Relaxed structures from a DFT study of the Σ33 (441)[1-10] symmetric tilt grain boundary in fcc Cu

They can include metastable forms and reference structures, such as a clean host or a free molecule. Learned potentials proposed many of the starting structures, and made any amorphous part.

One form of the boundary (Cu82), relaxed in r2SCAN:
82
Lattice="2.5284 0 0 0 14.5244 0 0 0 25.8758" pbc="T T T"
Cu 0.632 3.805 0.24
Cu 0.632 0.373 0.543
Cu 1.896 9.301 0.688
Cu 0.632 11.383 1.292
Cu 1.896 5.778 1.358
Cu 1.896 2.206 1.669
Cu 1.896 13.391 2.03
Cu 0.632 7.832 2.462
Cu 0.632 4.081 2.756
Cu 0.632 0.627 3.142
Cu 1.896 10.037 3.054
Cu 0.632 12.092 3.65
Cu 1.896 6.03 3.84
Cu 1.896 2.377 4.252
Cu 1.896 8.386 4.769
Cu 1.896 13.877 4.842
Cu 0.632 4.22 5.203
Cu 1.896 11.482 5.609
Cu 0.632 1.124 6.044
Cu 0.632 6.615 5.97
Cu 0.632 9.639 6.56
Cu 0.632 13.292 6.972
Cu 1.896 4.83 7.163
Cu 1.896 7.889 7.67
Cu 0.632 2.775 7.758
Cu 1.896 11.343 8.056
Cu 1.896 0.57 8.35
Cu 0.632 6.128 8.783
Cu 0.632 9.469 9.143
Cu 1.896 4.121 9.521
Cu 0.632 13.04 9.454
Cu 0.632 2.039 10.124
Cu 1.896 7.636 10.27
Cu 1.896 11.067 10.573
Cu 1.896 0.045 10.972
Cu 0.632 5.667 11.193
Cu 0.632 9.173 11.734
Cu 1.896 3.631 11.875
Cu 0.632 12.613 12.017
Cu 0.632 1.596 12.557
Cu 1.896 7.218 12.778
Cu 1.896 10.72 13.178
Cu 1.896 14.151 13.48
Cu 0.632 5.224 13.626
Cu 1.896 3.141 14.23
Cu 0.632 8.747 14.296
Cu 0.632 12.318 14.607
Cu 0.632 1.134 14.967
Cu 1.896 6.692 15.4
Cu 1.896 10.444 15.694
Cu 0.632 4.488 15.992
Cu 1.896 13.897 16.08
Cu 1.896 2.432 16.588
Cu 0.632 8.494 16.778
Cu 0.632 12.147 17.19
Cu 0.632 6.139 17.707
Cu 0.632 0.647 17.78
Cu 1.896 10.304 18.141
Cu 0.632 3.042 18.547
Cu 1.896 7.909 18.908
Cu 1.896 13.401 18.981
Cu 1.896 4.885 19.498
Cu 1.896 1.232 19.91
Cu 0.632 9.694 20.101
Cu 0.632 6.635 20.608
Cu 1.896 11.75 20.696
Cu 0.632 3.181 20.994
Cu 0.632 13.954 21.288
Cu 1.896 8.396 21.721
Cu 1.896 5.056 22.081
Cu 1.896 1.484 22.392
Cu 0.632 10.403 22.458
Cu 1.896 12.486 23.062
Cu 0.632 6.889 23.208
Cu 0.632 3.458 23.51
Cu 0.632 14.48 23.91
Cu 1.896 8.858 24.131
Cu 1.896 5.351 24.671
Cu 0.632 10.893 24.813
Cu 1.896 1.911 24.955
Cu 1.896 12.929 25.495
Cu 0.632 7.307 25.716

One form of the boundary (Cu74), relaxed in r2SCAN:
74
Lattice="2.5284 0 0 0 14.5244 0 0 0 23.4098" pbc="T T T"
Cu 1.896 8.165 0.086
Cu 1.896 4.587 0.53
Cu 0.632 13.443 0.722
Cu 0.632 10.061 1.175
Cu 1.896 0.968 1.419
Cu 0.632 6.569 1.551
Cu 0.632 3.033 2.01
Cu 1.896 11.961 2.271
Cu 1.896 8.476 2.634
Cu 1.896 4.985 2.992
Cu 0.632 13.989 3.273
Cu 1.896 1.613 3.693
Cu 0.632 10.341 3.748
Cu 0.632 6.886 4.073
Cu 0.632 3.479 4.517
Cu 1.896 12.295 4.755
Cu 1.896 8.699 5.23
Cu 1.896 5.301 5.495
Cu 1.896 0.219 5.565
Cu 0.632 10.553 6.267
Cu 1.896 2.859 6.546
Cu 0.632 7.105 6.699
Cu 0.632 13.02 6.803
Cu 0.632 0.968 7.627
Cu 1.896 5.193 7.844
Cu 1.896 8.885 7.977
Cu 1.896 11.404 8.221
Cu 0.632 3.264 8.735
Cu 1.896 13.686 8.831
Cu 0.632 6.88 9.195
Cu 1.896 1.447 9.818
Cu 0.632 10.144 9.825
Cu 1.896 4.857 10.278
Cu 1.896 8.275 10.786
Cu 0.632 14.111 10.845
Cu 1.896 11.958 11.175
Cu 0.632 2.965 11.352
Cu 0.632 6.359 11.791
Cu 0.632 9.938 12.235
Cu 1.896 1.082 12.427
Cu 1.896 4.463 12.88
Cu 0.632 13.557 13.124
Cu 1.896 7.956 13.256
Cu 1.896 11.491 13.715
Cu 0.632 2.564 13.975
Cu 0.632 6.049 14.339
Cu 0.632 9.539 14.697
Cu 1.896 0.536 14.978
Cu 0.632 12.911 15.398
Cu 1.896 4.183 15.452
Cu 1.896 7.639 15.778
Cu 1.896 11.045 16.222
Cu 0.632 2.229 16.46
Cu 0.632 5.826 16.935
Cu 0.632 9.223 17.2
Cu 0.632 14.305 17.27
Cu 1.896 3.971 17.972
Cu 0.632 11.666 18.251
Cu 1.896 7.42 18.404
Cu 1.896 1.505 18.508
Cu 1.896 13.556 19.332
Cu 0.632 9.331 19.549
Cu 0.632 5.64 19.682
Cu 0.632 3.12 19.926
Cu 1.896 11.26 20.44
Cu 0.632 0.838 20.536
Cu 1.896 7.644 20.9
Cu 1.896 4.381 21.53
Cu 0.632 13.077 21.523
Cu 0.632 9.668 21.982
Cu 1.896 0.413 22.549
Cu 0.632 6.25 22.491
Cu 0.632 2.567 22.88
Cu 1.896 11.559 23.057

One form of the boundary (Cu76), relaxed in r2SCAN:
76
Lattice="2.5284 0 0 0 14.5244 0 0 0 24.018" pbc="T T T"
Cu 0 6.297 0.686
Cu 1.264 11.943 0.671
Cu 0 2.879 1.073
Cu 0 13.949 1.495
Cu 1.264 8.269 1.62
Cu 1.264 4.823 2.227
Cu 0 10.385 2.285
Cu 1.264 1.294 2.542
Cu 1.264 12.426 3.04
Cu 0 6.843 3.383
Cu 0 3.151 3.622
Cu 1.264 9.014 3.989
Cu 0 14.246 4.051
Cu 0 11.06 4.617
Cu 1.264 5.091 4.743
Cu 1.264 1.461 5.146
Cu 1.264 7.415 5.743
Cu 1.264 12.905 5.726
Cu 0 3.304 6.057
Cu 1.264 10.566 6.595
Cu 0 0.153 6.909
Cu 0 5.643 6.926
Cu 0 8.723 7.506
Cu 0 12.353 7.909
Cu 1.264 3.798 8.036
Cu 1.264 6.984 8.601
Cu 0 1.752 8.663
Cu 1.264 10.413 9.03
Cu 1.264 14.105 9.27
Cu 0 5.164 9.612
Cu 0 8.556 10.11
Cu 1.264 3.123 10.367
Cu 0 12.085 10.425
Cu 0 1.006 11.032
Cu 1.264 6.687 11.157
Cu 1.264 10.142 11.58
Cu 0 4.681 11.981
Cu 1.264 13.559 11.966
Cu 1.264 2.581 12.68
Cu 0 8.228 12.695
Cu 0 11.645 13.082
Cu 0 0.575 13.504
Cu 1.264 6.256 13.629
Cu 1.264 9.702 14.236
Cu 0 4.14 14.294
Cu 1.264 13.23 14.551
Cu 1.264 2.098 15.049
Cu 0 7.681 15.392
Cu 0 11.373 15.631
Cu 1.264 5.51 15.998
Cu 0 0.278 16.06
Cu 0 3.465 16.626
Cu 1.264 9.434 16.752
Cu 1.264 13.064 17.155
Cu 1.264 1.619 17.735
Cu 1.264 7.109 17.752
Cu 0 11.22 18.066
Cu 1.264 3.958 18.604
Cu 0 8.882 18.935
Cu 0 14.371 18.918
Cu 0 5.802 19.515
Cu 0 2.172 19.918
Cu 1.264 10.727 20.045
Cu 1.264 7.541 20.61
Cu 0 12.772 20.672
Cu 1.264 4.111 21.039
Cu 1.264 0.419 21.279
Cu 0 9.36 21.621
Cu 0 5.968 22.119
Cu 0 2.44 22.434
Cu 1.264 11.402 22.376
Cu 0 13.518 23.041
Cu 1.264 7.837 23.166
Cu 1.264 4.383 23.589
Cu 1.264 0.965 23.975
Cu 0 9.843 23.99

The cleaved cell (Cu82), relaxed in r2SCAN:
82
Lattice="2.5284 0 0 0 14.5244 0 0 0 38.8758" pbc="T T F"
Cu 0.603 9.939 6.859
Cu 1.867 4.567 7.219
Cu 0.603 13.483 7.424
Cu 1.867 7.993 7.704
Cu 0.603 2.577 7.988
Cu 1.867 11.521 8.243
Cu 0.603 6.109 8.66
Cu 1.867 0.574 8.81
Cu 0.603 9.533 9.267
Cu 1.867 4.116 9.601
Cu 0.603 13.053 9.813
Cu 1.867 7.596 10.251
Cu 0.603 2.089 10.425
Cu 1.867 11.063 10.773
Cu 0.603 5.661 11.192
Cu 1.867 0.081 11.307
Cu 0.603 9.111 11.795
Cu 1.867 3.675 12.024
Cu 0.603 12.603 12.277
Cu 0.603 1.644 12.839
Cu 1.867 7.179 12.803
Cu 1.867 10.645 13.302
Cu 0.603 5.234 13.699
Cu 1.867 14.174 13.751
Cu 1.867 3.178 14.412
Cu 0.603 8.672 14.373
Cu 0.603 12.264 14.772
Cu 0.603 1.173 15.245
Cu 1.867 6.685 15.486
Cu 1.867 10.364 15.781
Cu 0.603 4.564 16.103
Cu 1.867 13.855 16.266
Cu 1.867 2.553 16.796
Cu 0.603 8.419 16.885
Cu 0.603 12.081 17.331
Cu 0.603 0.679 17.916
Cu 0.603 6.12 17.911
Cu 1.867 10.218 18.194
Cu 0.603 2.973 18.797
Cu 1.867 7.929 19.082
Cu 1.867 13.397 19.085
Cu 1.867 4.828 19.685
Cu 1.867 1.17 20.113
Cu 0.603 9.82 20.197
Cu 0.603 6.603 20.743
Cu 1.867 11.834 20.885
Cu 0.603 3.103 21.217
Cu 0.603 13.954 21.497
Cu 1.867 8.451 21.756
Cu 1.867 5.006 22.234
Cu 1.867 1.407 22.636
Cu 0.603 10.463 22.585
Cu 0.603 6.925 23.25
Cu 1.867 12.523 23.302
Cu 0.603 3.384 23.705
Cu 1.867 8.931 24.161
Cu 0.603 14.456 24.222
Cu 1.867 5.349 24.723
Cu 0.603 10.968 24.978
Cu 1.867 1.856 25.223
Cu 0.603 7.355 25.679
Cu 1.867 12.942 25.828
Cu 0.603 3.808 26.227
Cu 1.867 9.388 26.562
Cu 0.603 0.353 26.79
Cu 1.867 5.797 27.195
Cu 0.603 11.39 27.437
Cu 1.867 2.298 27.767
Cu 0.603 7.821 28.116
Cu 1.867 13.342 28.351
Cu 0.603 4.259 28.726
Cu 1.867 9.831 28.998
Cu 0.603 0.779 29.299
Cu 1.867 6.271 29.641
Cu 0.603 11.834 29.957
Cu 1.867 2.777 30.313
Cu 0.603 8.3 30.619
Cu 1.867 13.756 30.864
Cu 0.603 4.726 31.21
Cu 1.867 10.279 31.395
Cu 0.603 1.189 31.695
Cu 1.867 6.705 32.017

The cleaved cell (Cu82), relaxed in r2SCAN:
82
Lattice="2.5284 0 0 0 14.5244 0 0 0 38.8758" pbc="T T F"
Cu 1.883 11.886 6.563
Cu 0.619 6.464 6.896
Cu 0.619 9.923 7.372
Cu 1.883 4.52 7.739
Cu 0.619 13.489 7.972
Cu 1.883 8.021 8.309
Cu 0.619 2.546 8.592
Cu 1.883 11.481 8.933
Cu 0.619 6.065 9.314
Cu 1.883 0.543 9.422
Cu 0.619 9.513 9.886
Cu 1.883 4.071 10.189
Cu 0.619 13.056 10.427
Cu 1.883 7.582 10.868
Cu 0.619 2.063 11.034
Cu 1.883 11.054 11.402
Cu 0.619 5.626 11.795
Cu 1.883 0.066 11.931
Cu 0.619 9.098 12.419
Cu 1.883 3.646 12.634
Cu 0.619 12.593 12.904
Cu 1.883 7.155 13.405
Cu 0.619 1.625 13.457
Cu 1.883 10.633 13.926
Cu 0.619 5.209 14.306
Cu 1.883 14.16 14.378
Cu 1.883 3.158 15.027
Cu 0.619 8.65 14.983
Cu 0.619 12.248 15.398
Cu 0.619 1.159 15.874
Cu 1.883 6.663 16.088
Cu 1.883 10.338 16.403
Cu 0.619 4.547 16.716
Cu 1.883 13.839 16.896
Cu 1.883 2.543 17.423
Cu 0.619 8.391 17.5
Cu 0.619 12.059 17.948
Cu 0.619 0.663 18.546
Cu 0.619 6.1 18.526
Cu 1.883 10.193 18.81
Cu 0.619 2.953 19.427
Cu 1.883 7.911 19.705
Cu 1.883 13.375 19.708
Cu 1.883 4.813 20.308
Cu 1.883 1.148 20.745
Cu 0.619 9.814 20.816
Cu 0.619 6.588 21.364
Cu 1.883 11.824 21.522
Cu 0.619 3.089 21.842
Cu 0.619 13.94 22.142
Cu 1.883 8.44 22.375
Cu 1.883 4.995 22.859
Cu 0.619 10.447 23.213
Cu 1.883 1.4 23.27
Cu 0.619 6.915 23.868
Cu 1.883 12.501 23.942
Cu 0.619 3.376 24.327
Cu 1.883 8.918 24.788
Cu 0.619 14.438 24.847
Cu 1.883 5.345 25.348
Cu 0.619 10.946 25.607
Cu 1.883 1.847 25.848
Cu 0.619 7.347 26.3
Cu 1.883 12.916 26.466
Cu 0.619 3.808 26.845
Cu 1.883 9.37 27.203
Cu 0.619 0.336 27.407
Cu 1.883 5.801 27.824
Cu 0.619 11.352 28.073
Cu 1.883 2.297 28.377
Cu 0.619 7.806 28.739
Cu 1.883 13.322 28.971
Cu 0.619 4.268 29.337
Cu 1.883 9.835 29.701
Cu 0.619 0.776 29.9
Cu 1.883 6.273 30.343
Cu 0.619 11.8 30.555
Cu 1.883 2.744 30.918
Cu 0.619 8.254 31.128
Cu 1.883 13.749 31.443
Cu 0.619 4.692 31.75
Cu 0.619 1.163 32.313
